Relaxed surfaces of FeSnMn2Rh4 (Pmmn)

Miller indices refer to the conventional cell with roughly a = 4.3 Å, b = 6.2 Å, c = 8.7 Å. A slab's termination, or an adsorbate's site, needn't be the most stable one. Unless it was free, the lattice is the bulk crystal's, which may come from another functional.

A (001) slab (4 Fe, 8 Mn, 16 Rh and 4 Sn atoms, net moment 55.4 μB), relaxed in r2SCAN:
32
Lattice="4.3363 0 0 0 6.1654 0 0 0 29.6166" pbc="T T F"
Sn 1.084 4.624 7.025
Rh 3.252 0.053 7.321
Fe 1.084 1.541 7.323
Rh 3.252 3.029 7.321
Rh 1.084 0.008 9.36
Mn 3.252 1.541 9.417
Rh 1.084 3.075 9.36
Mn 3.252 4.624 9.382
Mn 1.084 1.541 11.489
Mn 1.084 4.624 11.503
Rh 3.252 3.128 11.555
Rh 3.252 6.12 11.555
Sn 3.252 1.541 13.671
Rh 1.084 3.128 13.731
Fe 3.252 4.624 13.662
Rh 1.084 6.12 13.731
Rh 3.252 0.045 15.885
Rh 3.252 3.037 15.885
Sn 1.084 4.624 15.946
Fe 1.084 1.541 15.955
Rh 1.084 0.045 18.061
Mn 3.252 1.541 18.113
Rh 1.084 3.037 18.061
Mn 3.252 4.624 18.127
Mn 1.084 1.541 20.234
Mn 1.084 4.624 20.2
Rh 3.252 3.09 20.256
Rh 3.252 6.158 20.256
Rh 1.084 3.136 22.295
Fe 3.252 4.624 22.294
Rh 1.084 6.112 22.295
Sn 3.252 1.541 22.592

A (100) slab (6 Fe, 12 Mn, 24 Rh and 6 Sn atoms, net moment 83.7 μB), relaxed in r2SCAN:
48
Lattice="6.1654 0 0 0 8.7159 0 0 0 25.1808" pbc="T T F"
Sn 1.541 7.601 6.914
Mn 1.541 3.318 7.123
Mn 4.624 3.291 7.169
Fe 4.624 7.625 7.233
Rh 0.048 1.07 7.29
Rh 3.035 1.07 7.29
Rh 3.128 5.512 7.332
Rh 6.12 5.512 7.332
Fe 1.541 1.142 9.303
Rh 0.042 3.274 9.335
Rh 3.04 3.274 9.335
Rh 3.1 7.628 9.339
Rh 6.148 7.628 9.339
Sn 4.624 1.133 9.361
Mn 1.541 5.424 9.356
Mn 4.624 5.412 9.376
Rh 0.049 1.079 11.509
Rh 3.034 1.079 11.509
Mn 1.541 3.304 11.495
Mn 4.624 3.305 11.497
Rh 3.12 5.456 11.524
Rh 6.128 5.456 11.524
Sn 1.541 7.584 11.514
Fe 4.624 7.571 11.491
Fe 1.541 1.145 13.69
Sn 4.624 1.132 13.667
Rh 0.038 3.26 13.656
Rh 3.045 3.26 13.656
Mn 1.541 5.411 13.683
Mn 4.624 5.412 13.686
Rh 3.132 7.637 13.672
Rh 6.117 7.637 13.672
Rh 0.017 1.088 15.842
Rh 3.065 1.088 15.842
Mn 1.541 3.304 15.805
Mn 4.624 3.292 15.825
Rh 3.125 5.442 15.846
Rh 6.123 5.442 15.846
Sn 1.541 7.583 15.82
Fe 4.624 7.574 15.878
Rh 0.046 3.204 17.849
Rh 3.037 3.204 17.849
Fe 1.541 1.091 17.948
Rh 3.13 7.646 17.891
Rh 6.118 7.646 17.891
Mn 1.541 5.425 18.012
Mn 4.624 5.398 18.058
Sn 4.624 1.115 18.267

A (122) slab (10 Fe, 20 Mn, 40 Rh and 10 Sn atoms, net moment 139.7 μB), relaxed in r2SCAN:
80
Lattice="10.6408 0 0 -3.5723 10.0607 0 0 0 23.1236" pbc="T T F"
Sn 5.387 3.777 6.97
Sn 1.791 6.318 7.012
Mn 3.615 1.25 7.22
Mn 8.935 1.262 7.153
Mn -1.765 8.801 7.189
Mn 3.569 8.808 7.237
Rh 0.899 1.307 7.302
Rh 6.286 1.296 7.35
Fe 0.03 3.77 7.271
Rh 2.714 3.851 7.348
Rh -0.885 6.273 7.317
Fe 7.128 6.335 7.299
Rh 6.251 8.737 7.321
Rh 0.894 8.801 7.323
Rh 8.054 3.774 7.352
Rh 4.493 6.262 7.371
Rh 8.01 0.036 9.348
Fe 7.141 2.495 9.335
Rh 6.207 5.031 9.35
Rh -0.852 2.547 9.378
Sn 1.838 2.497 9.4
Rh 4.526 2.542 9.409
Rh 0.966 5.031 9.416
Fe 3.591 5.099 9.398
Rh 2.682 7.516 9.393
Rh -2.665 7.571 9.378
Mn 0.024 7.571 9.398
Mn 5.336 7.583 9.412
Mn -3.531 10.035 9.356
Mn 1.801 10.047 9.366
Rh -0.842 10.055 9.411
Sn -1.741 5.075 9.453
Fe 3.6 1.22 11.518
Sn 8.913 1.228 11.537
Rh 6.233 1.307 11.523
Rh 2.693 3.809 11.539
Rh 4.452 6.32 11.54
Mn -1.742 8.787 11.548
Rh 0.895 8.836 11.526
Mn 3.581 8.79 11.524
Rh 0.955 1.253 11.585
Fe 0.048 3.842 11.605
Sn 5.376 3.834 11.586
Rh 8.056 3.755 11.601
Rh -0.819 6.287 11.597
Mn 1.818 6.336 11.576
Mn 7.136 6.333 11.599
Rh 6.265 8.803 11.584
Rh 2.683 0.031 13.707
Rh -0.877 2.521 13.715
Rh 4.5 2.515 13.746
Sn 1.81 2.565 13.723
Rh 0.918 5.068 13.712
Mn 5.381 7.54 13.711
Rh -2.606 7.607 13.731
Mn 0.052 7.552 13.726
Rh 2.741 7.552 13.745
Fe -3.515 10.024 13.726
Sn 1.817 10.048 13.671
Rh 8.082 0.031 13.774
Fe 7.148 2.568 13.789
Rh 6.279 5.027 13.776
Mn -1.725 5.076 13.758
Mn 3.607 5.088 13.768
Rh 0.935 1.211 15.775
Rh 6.235 1.289 15.772
Rh 2.749 3.755 15.821
Rh 8.003 3.766 15.774
Rh -0.818 6.322 15.8
Rh 4.466 6.386 15.802
Fe 3.589 8.788 15.824
Rh 0.961 8.85 15.807
Rh 6.224 8.861 15.752
Fe 3.619 1.292 15.852
Mn 0.033 3.812 15.903
Mn 1.841 6.322 15.935
Mn 7.148 6.315 15.887
Mn 5.354 3.8 15.971
Sn -1.715 8.805 16.111
Sn 8.903 1.286 16.153
